Crystal record: K4Pb2P2BrCl (Immm)

K4Pb2P2BrCl was built from K2PbPCl (Cmmm; itself a randomly generated crystal) by replacing 50% of the Cl by Br in an ordered pattern.

How was it computed?
Structure relaxed by PBE in the program GPAW. Relaxed separately: the machine-learned potential SevenNet-l3i5 and r2SCAN (VASP).

Computing times, on virtual CPUs of a shared server
Method | k-points | One run
PBE (GPAW) | 4×4×4 | 4 min on 2 CPUs
r2SCAN (VASP) | 4×4×4 | not given
HSE06 (VASP) | 3×3×3 | not given
SevenNet-l3i5 | n/a | under 1 s on 1 CPU
One run is the wall time to compute the 10-atom cell from scratch, at fixed geometry with those k-points, plus any analysis of its bands, orbitals and charges, which differs between methods.

A machine-learned potential finds that this structure, once disturbed, distorts and gains at least 80 meV per atom. The formation energy's elemental references include the Br2 molecule and orthorhombic P. A review of the runs doubts the volume per atom from PBE (GPAW) and r2SCAN (VASP), as the k-mesh, or the interpolation on it, may be too coarse.

What does the calculation predict?
Property | PBE | SevenNet-l3i5 | r2SCAN
Formation energy (eV/atom) | −0.620 | −0.643 | n/a
Volume per atom (Å³) | 35.64 | 35.65 | 34.44
Bulk modulus (GPa) | n/a | 23 | n/a

It has no band gap in PBE.

What is known of its stability?
At 0 K, PBE finds it unstable, with imaginary vibration at the zone centre (down to 135i cm⁻¹).

Where are the atoms?
The crystal is orthorhombic (Immm). Its primitive cell in extended XYZ format, in Å:
10
Lattice="-6.646 0 0 3.323 -5.0978 5.2602 -3.323 5.0978 5.2602" pbc="T T T"
P -3.323 0 2.65
P -3.323 0 7.87
Br 0 0 0
Cl 0 0 5.26
K -6.646 1.748 7.771
K -6.646 1.748 2.749
K 0 -1.748 7.771
K 0 -1.748 2.749
Pb -3.323 0 0
Pb -3.323 0 5.26